Relaxed structures from a DFT study of a C dangling bond (backed by three Si) near the interface of Al2O3 on 4H-SiC(0001)

They can include metastable forms and reference structures, such as a clean host or a free molecule. Learned potentials proposed many of the starting structures, and made any amorphous part.

A reaction's end (Al50C75H5O81Si75, net moment 1 μB), relaxed in r2SCAN:
286
Lattice="11.0974 0 0 -0.4268 11.0892 0 0.2194 0.2714 24.2736" pbc="T T T"
C 8.166 0.788 0.112
C 10.318 3.072 0.219
C 7.312 3.744 0.202
C 4.271 4.435 0.173
C 6.477 6.647 0.223
C 0.432 8.2 0.205
C 5.579 9.611 0.183
C 0.051 0.082 0.29
C 3.42 7.506 0.289
C 8.67 8.905 0.259
C 2.585 10.47 0.278
C 2.203 2.329 0.378
C 1.285 5.229 0.376
C 9.454 5.974 0.426
C 5.177 1.516 0.473
Si 6.492 0.241 0.814
Si 8.596 2.513 0.785
Si 5.607 3.282 0.833
Si 4.732 6.185 0.768
Si 6.885 8.389 0.793
Si 8.992 10.674 0.849
Si 0.448 1.832 0.884
Si 7.726 5.444 0.9
Si 1.695 7.008 0.871
Si 3.916 9.2 0.906
Si 0.867 9.889 0.88
Si 3.467 1.062 0.99
Si 2.63 4.048 1.002
Si 9.908 7.693 0.986
Si 10.697 4.733 1.051
C 6.465 0.286 2.739
C 8.591 2.514 2.722
C 4.729 6.22 2.708
C 6.901 8.429 2.716
C 3.458 1.05 2.84
C 0.482 1.796 2.779
C 5.598 3.268 2.756
C 2.611 4.019 2.848
C 7.726 5.465 2.788
C 1.742 6.96 2.778
C 9.875 7.699 2.842
C 3.883 9.199 2.78
C 0.908 9.918 2.775
C 9.016 10.66 2.752
C 10.711 4.734 2.882
Si 1.742 0.549 3.424
Si 9.86 1.296 3.393
Si 6.886 2.023 3.367
Si 3.906 2.784 3.436
Si 8.989 4.227 3.432
Si 6.013 4.995 3.392
Si 3.04 5.753 3.417
Si 8.155 7.196 3.409
Si 5.179 7.942 3.361
Si 2.18 8.685 3.414
Si 10.293 9.433 3.417
Si 7.315 10.149 3.382
Si 4.335 10.903 3.418
Si 0.903 3.504 3.461
Si 0.053 6.471 3.463
C 1.752 0.549 5.311
C 9.864 1.296 5.295
C 6.877 2.025 5.277
C 3.897 2.773 5.319
C 0.907 3.504 5.337
C 9.001 4.239 5.319
C 6.016 4.993 5.291
C 3.04 5.737 5.311
C 0.052 6.466 5.338
C 8.154 7.204 5.302
C 5.172 7.943 5.273
C 2.183 8.682 5.307
C 10.294 9.433 5.306
C 7.306 10.155 5.283
C 4.321 10.901 5.304
Si 6.456 0.299 5.917
Si 3.464 1.043 5.93
Si 0.474 1.778 5.941
Si 8.575 2.517 5.93
Si 5.608 3.266 5.923
Si 2.616 4.007 5.941
Si 10.715 4.736 5.948
Si 7.725 5.481 5.928
Si 4.746 6.226 5.929
Si 1.76 6.96 5.949
Si 9.862 7.705 5.932
Si 6.874 8.435 5.923
Si 3.894 9.173 5.926
Si 0.904 9.912 5.936
Si 9.009 10.659 5.923
C 6.445 0.296 7.803
C 3.463 1.044 7.812
C 0.479 1.776 7.823
C 8.571 2.518 7.819
C 5.61 3.269 7.81
C 2.616 4.002 7.826
C 10.716 4.735 7.83
C 7.734 5.486 7.811
C 4.748 6.224 7.819
C 1.759 6.95 7.832
C 9.863 7.706 7.809
C 6.87 8.435 7.812
C 3.889 9.174 7.821
C 0.908 9.904 7.819
C 9.006 10.659 7.807
Si 8.14 0.789 8.444
Si 5.176 1.54 8.43
Si 10.282 3.001 8.443
Si 4.327 4.496 8.446
Si 9.438 5.986 8.45
Si 8.576 8.932 8.445
Si 10.722 11.132 8.441
Si 2.191 2.275 8.451
Si 7.311 3.777 8.461
Si 1.329 5.224 8.464
Si 6.458 6.709 8.462
Si 3.465 7.45 8.461
Si 0.473 8.177 8.456
Si 5.596 9.662 8.464
Si 2.61 10.412 8.456
C 8.118 0.782 10.339
C 5.175 1.552 10.301
C 10.27 2.987 10.325
C 4.326 4.489 10.342
C 9.455 6.001 10.321
C 6.464 6.703 10.35
C 0.481 8.164 10.35
C 8.571 8.938 10.322
C 10.726 11.118 10.324
C 2.197 2.28 10.361
C 7.32 3.797 10.377
C 1.327 5.205 10.368
C 3.454 7.444 10.36
C 5.584 9.656 10.371
C 2.609 10.423 10.361
Si 0.474 1.763 10.91
Si 8.552 2.503 10.903
Si 5.618 3.267 10.931
Si 10.689 4.728 10.949
Si 8.995 10.656 10.915
Si 6.404 0.296 10.985
Si 3.486 1.065 10.962
Si 2.622 4.003 10.953
Si 7.785 5.54 11.041
Si 4.761 6.22 10.956
Si 1.749 6.92 10.971
Si 9.855 7.723 10.966
Si 6.872 8.423 11.005
Si 3.876 9.165 10.965
Si 0.905 9.883 10.957
H 0.504 1.717 12.385
H 4.728 6.191 12.448
O 10.583 4.671 12.533
O 9.069 10.738 12.549
O 6.181 0.353 12.617
O 3.628 1.153 12.64
O 8.431 2.443 12.565
O 5.602 3.194 12.603
O 2.769 4.016 12.634
O 1.827 6.872 12.635
O 9.745 7.898 12.62
O 6.908 8.288 12.604
O 3.756 9.257 12.618
O 0.887 9.687 12.602
O 8.005 5.699 12.674
Al 4.249 10.831 13.483
Al 4.001 2.899 13.569
Al 8.114 7.432 13.563
Al 9.347 4.122 13.661
Al 2.003 8.488 13.68
Al 10.166 9.441 13.694
Al 9.564 1.056 13.754
Al 6.9 2.36 13.754
Al 2.548 5.428 13.93
O 10.32 2.634 14.138
O 10.488 11.133 14.406
O 7.96 1.031 14.608
O 5.132 1.942 14.639
O 7.731 3.772 14.592
O 8.696 8.916 14.618
O 2.713 10.154 14.6
O 3.928 4.395 14.732
O 2.874 7.09 14.728
O 0.464 8.754 14.772
O 2.041 1.706 14.87
Al 1.102 11.079 14.867
O 1.257 4.565 14.957
O 9.751 5.247 15.047
Al 0.702 2.818 15.055
O 5.156 10.454 15.133
O 7.611 6.828 15.238
Al 7.927 5.142 15.728
Al 6.685 11.179 15.778
Al 0.126 5.505 15.972
Al 3.825 9.614 16.063
Al 8.143 8.387 16.22
Al 4.738 1.384 16.253
Al 4.436 4.401 16.418
Al 2.836 7.166 16.486
O 10.959 2.39 16.632
O 0.971 6.894 16.631
Al 0.368 8.621 16.597
O 0.59 10.686 16.608
O 6.228 4.39 16.749
O 4.529 8.001 16.817
O 2.307 8.886 16.838
O 6.398 1.383 16.894
O 7.367 10.015 16.898
O 3.477 11.121 17.028
O 4.05 2.78 17.141
O 9.7 8.464 17.147
O 8.874 5.062 17.315
O 3.247 5.537 17.263
Al 0.234 0.945 17.562
O 0.332 4.706 17.623
Al 6.848 2.954 17.685
Al 10.03 3.569 17.746
O 7.292 7.443 17.712
Al 1.92 10.44 17.85
O 8.525 2.621 18.083
Al 5.628 7.776 18.194
O 1.848 1.095 18.378
Al 1.864 5.171 18.399
Al 8.645 6.476 18.358
O 9.654 11.223 18.539
Al 3.275 2.121 18.585
O 0.573 9.078 18.611
Al 7.118 10.313 18.68
O 5.541 9.479 18.872
Al 9.891 9.084 18.973
O 10.627 2.62 19.233
O 2.367 3.561 19.193
O 6.151 3.469 19.341
O 2.707 9.966 19.33
Al 9.146 1.462 19.402
O 9.824 7.245 19.415
O 4.596 1.189 19.493
O 5.358 6.46 19.506
O 7.365 0.809 19.555
O 8.177 9.295 19.606
O 1.667 6.428 19.663
Al 4.306 10.469 19.65
O 8.139 5.51 19.767
Al 1.76 8.417 19.829
Al 6.478 5.119 19.938
Al 1.007 2.842 20.112
Al 5.922 2.073 20.458
O 3.322 8.075 20.633
Al 9.443 6.298 20.921
O 10.195 9.699 20.939
O 1.521 1.371 21.036
Al 4.425 6.879 21.051
O 9.625 1.149 21.198
O 0.685 4.184 21.188
Al 1.516 5.819 21.416
Al 8.512 9.188 21.402
O 4.494 10.238 21.397
Al 11.165 0.253 21.485
O 1.35 9.14 21.512
O 4.411 2.596 21.587
O 3.421 5.465 21.596
O 7.274 2.402 21.729
O -0.058 6.864 21.726
O 8.284 7.4 21.712
O 6.449 5.155 21.777
O 5.719 7.866 21.853
O 9.271 4.719 22.019
Al 3.013 9.315 22.037
O 7.264 10.354 21.962
Al 2.988 1.453 22.12
Al 8.248 0.952 22.361
H 5.703 0.729 22.487
Al 7.68 3.981 22.505
Al -0.005 8.534 22.526
Al 5.748 9.585 22.484
Al 3.939 4.069 22.616
Al 6.885 6.786 22.567
Al 10.856 4.207 22.735
O 2.777 10.968 23.025
O 0.401 0.355 23.14
H 5.65 1.175 23.113
O 3.51 8.043 23.138
O 9.367 9.153 23.116
O 2.6 2.822 23.178
O 1.231 5.265 23.219
H 9.726 6.292 23.612

A reaction's end (Al50C75H5O81Si75, net moment 1 μB), relaxed in r2SCAN:
286
Lattice="11.0974 0 0 -0.4268 11.0892 0 0.2194 0.2714 24.2736" pbc="T T T"
C 8.165 0.791 0.122
C 10.316 3.075 0.225
C 7.303 3.743 0.212
C 4.27 4.439 0.177
C 6.477 6.65 0.219
C 0.436 8.2 0.21
C 8.68 8.905 0.248
C 5.572 9.618 0.193
C 0.05 0.085 0.29
C 3.422 7.511 0.283
C 2.58 10.478 0.281
C 5.149 1.545 0.353
C 2.198 2.334 0.381
C 1.284 5.231 0.378
C 9.453 5.975 0.425
Si 6.471 0.281 0.802
Si 8.595 2.516 0.789
Si 4.731 6.189 0.767
Si 6.902 8.386 0.78
Si 8.991 10.678 0.846
Si 0.446 1.835 0.886
Si 5.598 3.286 0.861
Si 7.724 5.445 0.9
Si 1.696 7.01 0.872
Si 3.899 9.207 0.904
Si 0.865 9.893 0.883
Si 3.472 1.075 0.995
Si 2.628 4.053 1.004
Si 9.912 7.693 0.987
Si 10.697 4.735 1.052
C 6.458 0.3 2.727
C 8.591 2.52 2.725
C 4.729 6.226 2.708
C 6.899 8.441 2.705
C 9.016 10.665 2.749
C 3.46 1.058 2.836
C 0.482 1.801 2.781
C 5.596 3.277 2.763
C 2.61 4.024 2.85
C 7.725 5.471 2.788
C 1.743 6.965 2.779
C 9.875 7.704 2.841
C 3.883 9.206 2.777
C 0.907 9.923 2.776
C 10.71 4.739 2.884
Si 1.745 0.556 3.423
Si 9.86 1.301 3.393
Si 6.884 2.03 3.37
Si 3.905 2.79 3.441
Si 8.988 4.233 3.433
Si 6.012 5 3.396
Si 3.04 5.758 3.419
Si 8.154 7.203 3.405
Si 5.178 7.948 3.356
Si 2.178 8.69 3.414
Si 10.291 9.439 3.417
Si 7.308 10.165 3.373
Si 4.336 10.912 3.416
Si 0.902 3.509 3.463
Si 0.053 6.476 3.463
C 1.752 0.555 5.311
C 9.863 1.301 5.295
C 6.876 2.031 5.279
C 3.896 2.778 5.322
C 0.906 3.509 5.338
C 9 4.245 5.32
C 6.015 4.999 5.293
C 3.039 5.742 5.312
C 0.052 6.471 5.339
C 8.152 7.211 5.299
C 5.172 7.949 5.269
C 2.183 8.687 5.307
C 10.293 9.438 5.305
C 7.304 10.162 5.277
C 4.321 10.907 5.303
Si 6.455 0.305 5.916
Si 3.464 1.048 5.93
Si 0.473 1.783 5.941
Si 8.574 2.522 5.931
Si 5.608 3.272 5.925
Si 2.615 4.013 5.943
Si 10.714 4.742 5.949
Si 7.723 5.487 5.928
Si 4.746 6.232 5.929
Si 1.76 6.965 5.949
Si 9.861 7.71 5.931
Si 6.873 8.442 5.92
Si 3.894 9.179 5.925
Si 0.903 9.918 5.935
Si 9.006 10.664 5.92
C 6.445 0.301 7.802
C 3.463 1.048 7.812
C 0.478 1.78 7.824
C 8.571 2.523 7.819
C 5.61 3.274 7.811
C 2.615 4.007 7.827
C 10.715 4.739 7.83
C 7.733 5.492 7.811
C 4.747 6.229 7.819
C 1.758 6.955 7.832
C 9.862 7.711 7.808
C 6.869 8.441 7.809
C 3.888 9.179 7.82
C 0.907 9.908 7.819
C 9.005 10.663 7.806
Si 8.139 0.793 8.443
Si 5.176 1.544 8.43
Si 10.282 3.006 8.444
Si 4.326 4.501 8.447
Si 9.438 5.991 8.45
Si 8.575 8.936 8.443
Si 10.721 11.136 8.44
Si 2.19 2.28 8.451
Si 7.311 3.782 8.461
Si 1.328 5.228 8.464
Si 6.457 6.714 8.461
Si 3.464 7.455 8.461
Si 0.472 8.182 8.456
Si 5.595 9.667 8.463
Si 2.609 10.417 8.456
C 8.117 0.786 10.338
C 5.174 1.556 10.301
C 10.269 2.99 10.325
C 4.326 4.493 10.342
C 9.454 6.005 10.321
C 6.463 6.708 10.348
C 0.48 8.168 10.349
C 8.57 8.942 10.321
C 10.725 11.121 10.324
C 2.196 2.284 10.361
C 7.319 3.801 10.377
C 1.326 5.209 10.369
C 3.453 7.448 10.36
C 5.584 9.66 10.371
C 2.608 10.427 10.361
Si 0.473 1.766 10.91
Si 8.552 2.506 10.903
Si 5.618 3.271 10.931
Si 8.994 10.659 10.914
Si 6.403 0.3 10.984
Si 3.485 1.068 10.962
Si 2.622 4.007 10.953
Si 10.688 4.731 10.95
Si 7.783 5.544 11.04
Si 4.761 6.224 10.956
Si 1.748 6.924 10.971
Si 9.854 7.726 10.966
Si 6.871 8.427 11.005
Si 3.876 9.169 10.965
Si 0.904 9.887 10.957
H 0.504 1.719 12.385
H 4.728 6.196 12.448
O 10.58 4.671 12.534
O 9.067 10.738 12.548
O 6.181 0.359 12.618
O 3.627 1.156 12.64
O 8.431 2.444 12.565
O 5.603 3.196 12.603
O 2.769 4.018 12.634
O 1.826 6.875 12.635
O 9.744 7.899 12.619
O 6.908 8.291 12.604
O 3.757 9.26 12.617
O 0.886 9.69 12.602
O 8 5.703 12.673
Al 4.248 10.835 13.484
Al 4.005 2.901 13.567
Al 8.11 7.43 13.562
Al 9.348 4.115 13.662
Al 2.003 8.487 13.679
Al 10.163 9.438 13.694
Al 9.563 1.052 13.755
Al 6.899 2.355 13.752
Al 2.547 5.426 13.932
O 10.32 2.629 14.139
O 10.484 11.128 14.408
O 7.959 1.028 14.61
O 5.13 1.938 14.637
O 7.729 3.768 14.591
O 8.695 8.912 14.62
O 2.713 10.151 14.601
O 3.929 4.394 14.731
O 2.875 7.087 14.727
O 0.465 8.751 14.771
O 2.035 1.697 14.877
Al 1.098 11.071 14.868
O 1.258 4.559 14.96
O 9.752 5.24 15.049
Al 0.7 2.812 15.059
O 5.156 10.452 15.134
O 7.61 6.823 15.237
Al 7.928 5.137 15.727
Al 6.685 11.175 15.781
Al 0.125 5.497 15.976
Al 3.824 9.61 16.062
Al 8.143 8.38 16.221
Al 4.736 1.379 16.251
Al 4.435 4.398 16.418
Al 2.838 7.162 16.486
O 10.951 2.388 16.636
O 0.973 6.887 16.631
Al 0.37 8.614 16.595
O 0.583 10.677 16.609
O 6.225 4.384 16.755
O 4.53 7.997 16.818
O 2.309 8.882 16.837
O 6.395 1.379 16.895
O 7.368 10.009 16.898
O 3.474 11.116 17.027
O 4.044 2.777 17.133
O 9.703 8.452 17.145
O 8.873 5.054 17.315
O 3.247 5.533 17.265
Al 0.225 0.937 17.559
O 0.33 4.702 17.63
Al 6.842 2.947 17.691
O 7.291 7.433 17.711
Al 10.025 3.564 17.753
Al 1.915 10.437 17.848
O 8.518 2.616 18.092
Al 5.628 7.77 18.197
O 1.839 1.094 18.373
Al 1.864 5.169 18.403
Al 8.641 6.465 18.36
O 9.645 11.224 18.541
Al 3.267 2.118 18.575
O 0.578 9.062 18.607
Al 7.127 10.3 18.684
O 5.544 9.473 18.873
Al 9.901 9.063 18.966
O 10.618 2.619 19.243
O 2.365 3.557 19.196
O 2.696 9.975 19.333
Al 9.137 1.458 19.412
O 6.146 3.456 19.351
O 9.828 7.223 19.417
O 4.589 1.189 19.471
O 5.362 6.452 19.509
O 7.358 0.794 19.562
O 8.191 9.27 19.592
Al 4.303 10.471 19.636
O 1.677 6.427 19.671
O 8.136 5.493 19.766
Al 1.772 8.409 19.827
Al 6.474 5.107 19.942
Al 1.003 2.836 20.112
Al 5.907 2.048 20.457
O 3.355 8.092 20.611
Al 9.443 6.269 20.921
O 10.212 9.697 20.929
O 1.508 1.364 21.036
Al 4.432 6.88 21.054
O 9.592 1.149 21.213
O 0.683 4.178 21.191
Al 1.515 5.81 21.422
Al 8.544 9.148 21.386
O 4.493 10.283 21.389
Al 11.136 0.26 21.491
O 1.365 9.098 21.515
O 4.418 2.549 21.608
O 3.426 5.459 21.596
O 11.033 6.842 21.733
O 8.291 7.374 21.711
O 7.213 2.367 21.763
O 6.443 5.148 21.781
O 5.723 7.88 21.853
O 7.315 10.295 21.939
O 9.259 4.688 22.019
Al 3.027 9.318 22.027
Al 2.971 1.435 22.125
Al 8.195 0.915 22.373
Al 7.662 3.961 22.515
Al 0.011 8.514 22.534
Al 5.761 9.624 22.452
Al 3.938 4.06 22.619
Al 6.88 6.788 22.564
Al 10.851 4.199 22.737
O 2.778 10.958 23.031
O 0.414 0.363 23.14
H 6.171 0.368 23.065
O 3.512 8.042 23.133
O 9.389 9.134 23.111
O 2.601 2.815 23.179
O 1.234 5.256 23.222
H 5.318 1.857 23.534
H 9.725 6.291 23.611

A reaction's end (Al50C75H5O81Si75, net moment 1 μB), relaxed in r2SCAN:
286
Lattice="11.0974 0 0 -0.4268 11.0892 0 0.2194 0.2714 24.2736" pbc="T T T"
C 8.166 0.789 0.11
C 10.319 3.073 0.218
C 7.312 3.745 0.201
C 4.272 4.436 0.171
C 6.478 6.649 0.221
C 0.432 8.201 0.204
C 5.58 9.612 0.182
C 0.051 0.083 0.289
C 3.42 7.508 0.286
C 8.67 8.906 0.258
C 2.585 10.471 0.276
C 2.203 2.331 0.376
C 1.285 5.23 0.375
C 9.455 5.975 0.425
C 5.177 1.517 0.471
Si 6.492 0.243 0.813
Si 8.597 2.514 0.784
Si 5.607 3.283 0.832
Si 4.732 6.186 0.766
Si 6.885 8.39 0.791
Si 8.992 10.676 0.847
Si 0.448 1.833 0.882
Si 7.726 5.445 0.899
Si 1.695 7.009 0.87
Si 3.917 9.201 0.904
Si 0.868 9.89 0.879
Si 3.467 1.063 0.989
Si 2.63 4.05 1
Si 10.698 4.734 1.05
Si 9.909 7.694 0.985
C 6.466 0.287 2.738
C 8.592 2.516 2.721
C 4.73 6.221 2.707
C 6.902 8.431 2.714
C 3.458 1.051 2.838
C 0.482 1.798 2.778
C 5.598 3.269 2.755
C 2.611 4.02 2.846
C 7.727 5.466 2.786
C 1.743 6.962 2.777
C 9.876 7.7 2.841
C 3.884 9.2 2.778
C 0.908 9.919 2.773
C 9.017 10.662 2.75
C 10.711 4.735 2.881
Si 1.742 0.551 3.422
Si 9.86 1.297 3.392
Si 6.887 2.025 3.366
Si 3.906 2.785 3.435
Si 8.99 4.229 3.431
Si 6.013 4.997 3.39
Si 3.041 5.755 3.416
Si 8.155 7.198 3.407
Si 5.18 7.943 3.36
Si 2.18 8.686 3.412
Si 10.293 9.435 3.416
Si 7.316 10.151 3.381
Si 4.336 10.904 3.416
Si 0.903 3.506 3.46
Si 0.054 6.473 3.461
C 1.752 0.551 5.31
C 9.864 1.297 5.294
C 6.878 2.026 5.276
C 3.898 2.774 5.318
C 0.907 3.505 5.335
C 9.002 4.241 5.318
C 6.016 4.994 5.289
C 3.04 5.739 5.309
C 0.053 6.467 5.337
C 8.154 7.206 5.3
C 5.173 7.945 5.271
C 2.184 8.683 5.306
C 10.294 9.434 5.304
C 7.307 10.156 5.282
C 4.322 10.903 5.302
Si 6.456 0.301 5.915
Si 3.464 1.044 5.928
Si 0.474 1.78 5.939
Si 8.576 2.518 5.929
Si 5.609 3.267 5.922
Si 2.616 4.009 5.94
Si 10.715 4.738 5.947
Si 7.725 5.482 5.927
Si 4.747 6.227 5.927
Si 1.76 6.961 5.947
Si 9.862 7.706 5.931
Si 6.875 8.436 5.921
Si 3.895 9.175 5.925
Si 0.905 9.913 5.935
Si 9.009 10.66 5.921
C 6.446 0.297 7.801
C 3.464 1.045 7.811
C 0.479 1.777 7.822
C 8.572 2.519 7.818
C 5.611 3.27 7.809
C 2.616 4.003 7.825
C 10.717 4.736 7.829
C 7.734 5.488 7.809
C 4.748 6.225 7.817
C 1.759 6.951 7.831
C 9.864 7.708 7.808
C 6.87 8.437 7.81
C 3.889 9.176 7.82
C 0.908 9.905 7.818
C 9.007 10.66 7.806
Si 8.14 0.79 8.442
Si 5.177 1.541 8.428
Si 2.192 2.277 8.45
Si 10.283 3.003 8.442
Si 4.327 4.498 8.445
Si 9.439 5.988 8.449
Si 8.577 8.933 8.443
Si 10.723 11.134 8.44
Si 7.312 3.778 8.46
Si 1.33 5.225 8.462
Si 6.459 6.71 8.461
Si 3.465 7.451 8.46
Si 0.473 8.178 8.455
Si 5.596 9.664 8.463
Si 2.61 10.414 8.455
C 8.118 0.784 10.338
C 5.175 1.553 10.3
C 10.27 2.989 10.323
C 4.327 4.49 10.341
C 9.455 6.003 10.32
C 6.465 6.705 10.348
C 0.481 8.165 10.349
C 8.572 8.94 10.321
C 10.726 11.119 10.323
C 2.197 2.282 10.36
C 7.32 3.798 10.376
C 1.328 5.207 10.367
C 3.455 7.445 10.358
C 5.585 9.657 10.37
C 2.609 10.425 10.36
Si 0.474 1.764 10.909
Si 8.553 2.505 10.902
Si 5.619 3.268 10.93
Si 10.69 4.73 10.948
Si 8.995 10.658 10.914
Si 6.404 0.297 10.983
Si 3.487 1.066 10.961
Si 2.623 4.005 10.952
Si 7.785 5.542 11.04
Si 4.762 6.221 10.955
Si 1.75 6.921 10.97
Si 9.856 7.724 10.965
Si 6.872 8.425 11.004
Si 3.877 9.167 10.964
Si 0.906 9.885 10.956
H 0.504 1.718 12.384
H 4.728 6.192 12.447
O 10.584 4.673 12.532
O 9.07 10.739 12.548
O 6.181 0.354 12.616
O 3.628 1.154 12.639
O 8.431 2.445 12.564
O 5.603 3.195 12.602
O 2.77 4.018 12.633
O 1.828 6.873 12.634
O 9.746 7.9 12.619
O 6.909 8.289 12.603
O 3.756 9.258 12.617
O 0.887 9.689 12.601
O 8.006 5.701 12.673
Al 4.249 10.833 13.482
Al 4.002 2.9 13.568
Al 8.114 7.433 13.562
Al 9.348 4.124 13.659
Al 2.003 8.49 13.679
Al 10.166 9.443 13.693
Al 9.565 1.058 13.753
Al 6.901 2.363 13.753
Al 2.548 5.43 13.929
O 10.32 2.636 14.137
O 10.489 11.135 14.405
O 7.961 1.033 14.607
O 5.132 1.944 14.638
O 7.731 3.774 14.591
O 8.696 8.918 14.617
O 2.714 10.156 14.599
O 3.928 4.397 14.731
O 2.875 7.092 14.727
O 0.465 8.756 14.771
O 2.042 1.708 14.869
Al 1.103 11.08 14.866
O 1.258 4.567 14.956
O 9.752 5.249 15.046
Al 0.703 2.82 15.054
O 5.157 10.455 15.132
O 7.611 6.83 15.237
Al 7.927 5.144 15.727
Al 6.685 11.181 15.777
Al 0.127 5.507 15.971
Al 3.825 9.617 16.062
Al 8.144 8.389 16.219
Al 4.738 1.386 16.252
Al 4.437 4.403 16.416
Al 2.837 7.168 16.485
O 10.959 2.392 16.631
O 0.972 6.896 16.63
Al 0.369 8.623 16.596
O 0.59 10.688 16.607
O 6.229 4.392 16.748
O 4.53 8.003 16.816
O 2.309 8.889 16.838
O 6.398 1.385 16.893
O 7.368 10.017 16.896
O 3.478 11.123 17.027
O 4.051 2.782 17.14
O 9.701 8.465 17.146
O 8.874 5.064 17.314
O 3.248 5.539 17.262
Al 0.235 0.947 17.56
O 0.332 4.708 17.622
Al 6.848 2.956 17.684
Al 10.03 3.572 17.745
O 7.292 7.445 17.711
Al 1.92 10.443 17.849
O 8.525 2.623 18.081
Al 5.629 7.779 18.194
O 1.848 1.098 18.376
Al 1.864 5.173 18.398
Al 8.646 6.479 18.357
O 9.655 11.225 18.538
Al 3.276 2.123 18.584
O 0.574 9.079 18.609
Al 7.119 10.315 18.679
O 5.542 9.481 18.87
Al 9.892 9.086 18.972
O 10.627 2.623 19.232
O 2.367 3.563 19.192
O 6.152 3.471 19.34
O 2.705 9.971 19.331
Al 9.146 1.465 19.401
O 9.824 7.247 19.415
O 4.597 1.191 19.491
O 5.359 6.462 19.505
O 7.365 0.811 19.554
O 8.179 9.298 19.605
Al 4.307 10.471 19.649
O 1.667 6.43 19.662
O 8.14 5.512 19.766
Al 1.761 8.418 19.828
Al 6.479 5.121 19.936
Al 1.007 2.844 20.111
Al 5.922 2.075 20.456
O 3.326 8.079 20.627
Al 9.444 6.3 20.92
O 10.196 9.701 20.938
O 1.521 1.372 21.034
Al 4.426 6.881 21.049
O 9.625 1.151 21.197
O 0.685 4.186 21.187
Al 1.516 5.821 21.416
Al 8.514 9.19 21.401
O 4.495 10.241 21.396
Al 11.164 0.256 21.484
O 1.351 9.136 21.511
O 4.411 2.599 21.585
O 3.421 5.468 21.595
O 7.273 2.403 21.727
O -0.059 6.864 21.726
O 8.285 7.402 21.711
O 6.45 5.157 21.776
O 5.72 7.868 21.852
O 9.27 4.72 22.018
Al 3.014 9.317 22.034
O 7.265 10.356 21.96
Al 2.988 1.455 22.118
Al 8.248 0.954 22.359
H 5.7 0.735 22.485
Al 7.68 3.983 22.504
Al -0.004 8.535 22.525
Al 5.75 9.587 22.482
Al 3.939 4.071 22.614
Al 6.886 6.788 22.566
Al 10.856 4.209 22.734
O 2.776 10.969 23.023
O 0.402 0.356 23.139
H 5.653 1.177 23.114
O 3.51 8.044 23.136
O 9.368 9.155 23.115
O 2.6 2.823 23.177
O 1.231 5.266 23.218
H 9.727 6.294 23.611
